Relaxed point defects in Hf5Si3 (P63/mcm)

Each is one defect in a periodic cell, named by the atoms that it adds and removes. Nearby atoms may have rearranged, and its site needn't be the most stable one. Unless it was free, the lattice is the bulk crystal's, which may come from another functional.

One Hf vacancy (Hf29Si18), relaxed in PBEsol:
47
Lattice="3.9094 -6.7712 5.4391 -7.8187 0 5.4391 -3.9094 -6.7712 -5.4391" pbc="T T T"
Hf -2.936 -8.461 -1.351
Si -8.666 -6.778 -1.351
Hf -5.864 -6.776 -1.354
Hf -2.91 -5.056 -1.371
Si -1.541 -2.633 -1.391
Si -1.542 -10.886 -1.315
Hf -7.819 -9.028 0.036
Hf -7.801 -4.525 0
Hf 0 -4.493 0
Si -2.38 -9.435 1.315
Si 0.837 -6.764 1.315
Hf -0.977 -11.855 1.351
Si -6.309 -10.891 1.391
Hf -4.895 -8.494 1.371
Hf -9.743 -6.764 1.371
Si -6.961 -6.789 1.391
Hf -1.96 -6.769 1.351
Hf -4.883 -5.076 1.354
Si -2.384 -4.115 1.351
Si -6.281 -2.649 1.351
Hf -0.981 -1.691 1.354
Hf 0 -9.028 2.526
Hf -3.909 -11.288 2.72
Hf -7.816 -4.513 2.72
Hf -0.002 -4.513 2.72
Hf -3.909 -2.257 2.72
Hf -7.819 -9.028 2.913
Si -1.51 -10.891 4.048
Si -0.858 -6.789 4.048
Hf -6.842 -11.855 4.088
Si -5.439 -9.435 4.124
Hf -2.923 -8.494 4.068
Si -8.656 -6.764 4.124
Hf -5.859 -6.769 4.088
Hf 1.924 -6.764 4.068
Hf -2.936 -5.076 4.085
Si -5.435 -4.115 4.088
Si -1.537 -2.649 4.088
Hf -6.837 -1.691 4.085
Hf 0 -9.028 5.403
Hf -0.018 -4.525 5.439
Si -6.276 -10.886 6.754
Hf -4.882 -8.461 6.79
Hf -1.954 -6.776 6.793
Si 0.847 -6.778 6.79
Hf -4.908 -5.056 6.81
Si -6.277 -2.633 6.83

One Si vacancy (Hf30Si17), relaxed in PBEsol:
47
Lattice="3.9094 -6.7712 5.4391 -7.8187 0 5.4391 -3.9094 -6.7712 -5.4391" pbc="T T T"
Hf -5.854 -6.771 -1.453
Si -1.525 -10.876 -1.385
Hf -2.934 -8.465 -1.359
Si -8.689 -6.771 -1.38
Hf -2.934 -5.078 -1.359
Si -1.525 -2.667 -1.385
Hf -3.914 -11.268 -0.002
Hf 0 -9.029 0
Hf -7.801 -8.941 -0.001
Hf -7.801 -4.602 -0.001
Hf 0 -4.514 0
Hf -3.914 -2.275 -0.002
Hf -0.984 -11.83 1.349
Hf -0.984 -1.712 1.349
Si -6.298 -10.859 1.356
Si -2.402 -9.409 1.366
Hf -4.913 -8.416 1.372
Hf -9.823 -6.771 1.363
Hf -1.923 -6.771 1.36
Si 0.858 -6.771 1.397
Hf -4.913 -5.127 1.372
Si -2.402 -4.134 1.366
Si -6.298 -2.684 1.356
Hf -3.915 -11.279 2.721
Hf -0.005 -9.039 2.718
Hf -7.795 -8.943 2.726
Hf -7.795 -4.599 2.726
Hf -0.005 -4.503 2.718
Hf -3.915 -2.264 2.721
Hf -6.841 -11.824 4.069
Si -1.533 -10.913 4.088
Si -5.423 -9.418 4.1
Hf -2.911 -8.484 4.09
Si -8.674 -6.771 4.098
Si -0.845 -6.771 4.082
Hf 1.963 -6.771 4.073
Hf -2.911 -5.059 4.09
Si -5.423 -4.125 4.1
Si -1.533 -2.63 4.088
Hf -6.841 -1.718 4.069
Hf -5.836 -6.771 4.18
Si -6.274 -10.899 6.796
Hf -4.892 -8.491 6.801
Hf -1.959 -6.771 6.793
Si 0.844 -6.771 6.758
Hf -4.892 -5.052 6.801
Si -6.274 -2.644 6.796
